Relaxed surfaces of Te3SeCd4 (I-42m)

Miller indices refer to the conventional cell with roughly a = 6.5 Å, c = 12.9 Å. A slab's termination, or an adsorbate's site, needn't be the most stable one. Unless it was free, the lattice is the bulk crystal's, which may come from another functional.

A (110) slab (12 Cd, 3 Se and 9 Te atoms), relaxed in r2SCAN with the first 8 atoms held:
24
Lattice="7.8968 0 0 -2.6219 7.4488 0 0 0 25.8899" pbc="T T F"
Te 0 0 11.754
Cd 0.108 2.843 11.754
Se 2.637 3.724 11.754
Cd 2.629 6.403 11.754
Cd 3.906 2.826 13.935
Te 3.948 0 14.036
Te -1.311 3.724 14.036
Cd -1.353 6.55 14.136
Te 2.772 3.629 6.993
Se -2.545 7.394 7.1
Cd 0.366 2.449 7.726
Cd 3.086 6.291 7.726
Cd -1.382 6.571 9.318
Te 3.919 0.024 9.494
Cd 3.84 2.873 9.492
Te 6.553 3.744 9.494
Te 2.571 3.771 16.236
Se 7.853 0.031 16.283
Cd -0.085 2.73 16.433
Cd 2.671 6.622 16.433
Cd -1.003 6.302 17.931
Cd 4.295 2.551 18.023
Te -1.217 3.681 18.826
Te 1.398 7.374 18.826

A (102) slab (20 Cd, 5 Se and 15 Te atoms), relaxed in r2SCAN:
40
Lattice="6.454 0 0 0 18.2414 0 0 0 23.6811" pbc="T T F"
Te 0.081 4.623 7.044
Te 0.023 13.691 7.037
Te 0.008 18.165 7.026
Se 0.027 9.11 7.251
Cd 5.23 2.295 7.773
Cd 5.221 6.922 7.852
Cd 5.291 11.328 7.864
Cd 5.073 15.924 7.905
Cd 1.487 13.77 9.438
Cd 1.532 18.13 9.396
Te 3.09 2.273 9.543
Cd 1.375 4.552 9.546
Cd 1.418 9.128 9.49
Te 3.092 6.83 9.626
Te 3.09 11.42 9.563
Se 3.084 15.938 9.595
Cd 4.803 2.365 11.794
Se 6.372 4.554 11.841
Te 6.364 13.674 11.841
Cd 4.651 15.962 11.772
Te 6.37 18.231 11.763
Cd 4.803 6.742 11.887
Te 6.37 9.118 11.918
Cd 4.651 11.387 11.909
Te 3.092 2.277 14.055
Cd 1.375 4.555 14.135
Te 3.09 6.834 14.138
Se 3.084 11.41 14.086
Te 3.09 15.929 14.118
Cd 1.487 13.578 14.244
Cd 1.418 18.221 14.191
Cd 1.532 9.218 14.285
Cd 5.221 2.185 15.829
Cd 5.073 11.425 15.776
Cd 5.291 16.02 15.817
Cd 5.23 6.813 15.908
Se 0.027 18.238 16.43
Te 0.081 4.485 16.637
Te 0.023 13.658 16.644
Te 0.008 9.184 16.655

A (001) slab (8 Cd, 2 Se and 6 Te atoms), relaxed in r2SCAN with the first 6 atoms held:
16
Lattice="6.454 0 0 0 6.454 0 0 0 27.2691" pbc="T T F"
Te 3.227 0 11.967
Te 0 3.227 11.967
Cd 4.912 1.542 13.635
Cd 1.542 4.912 13.635
Se 0 0 15.189
Te 3.227 3.227 15.189
Te 6.252 0.202 8.595
Cd 1.657 4.797 8.578
Se 3.394 3.06 8.76
Cd 1.659 1.651 10.278
Cd 4.803 4.795 10.278
Cd 1.541 1.553 16.764
Cd 4.902 4.914 16.764
Te 0.242 3.471 18.474
Te 2.983 6.212 18.474
Cd 4.765 1.689 18.588

A (103) slab (24 Cd, 6 Se and 18 Te atoms), relaxed in r2SCAN with the first 18 atoms held:
48
Lattice="12.0693 0 0 3.4513 12.4381 0 0 0 25.1092" pbc="T T F"
Te 12.917 3.114 10.766
Te 14.643 9.333 10.766
Cd 3.502 3.978 11.221
Cd 5.227 10.197 11.221
Se 5.157 1.918 11.661
Se 6.882 8.137 11.661
Cd 7.636 2.831 12.1
Cd 9.362 9.05 12.1
Te 9.466 0.722 12.555
Te 11.191 6.942 12.555
Cd 12.044 1.755 13.088
Cd 13.769 7.975 13.088
Te 3.431 5.746 13.449
Te 5.157 11.965 13.449
Cd 4.337 0.545 13.809
Cd 6.063 6.764 13.809
Te 7.74 4.55 14.343
Te 9.466 10.769 14.343
Te 5.847 1.76 6.94
Se 10.243 0.294 8.047
Se 12.161 6.474 8.03
Cd 8.247 1.953 8.08
Te 4.311 5.169 8.747
Cd 11.151 8.598 8.753
Te 5.967 11.51 8.841
Cd 0.459 0.866 9.107
Cd 4.741 0.75 9.196
Cd 2.409 7.071 9.16
Te 8.603 4.277 9.807
Te 10.123 10.721 9.914
Cd 6.528 6.144 10.004
Cd 11.197 5.268 10.234
Cd 12.864 11.547 10.23
Cd 10.406 5.396 14.844
Cd 12.159 11.732 14.871
Se 13.988 9.726 15.102
Cd 2.604 3.717 15.184
Se 12.056 3.329 15.254
Cd 6.824 2.544 16.048
Cd 4.712 10.705 16.001
Cd 8.445 8.794 16.051
Te 5.823 8.13 16.266
Cd 12.259 8.458 16.326
Te 4.184 1.845 16.357
Cd 11.314 1.34 16.957
Te 8.59 0.791 17.232
Te 10.272 6.992 17.242
Te 4.445 12.208 18.228
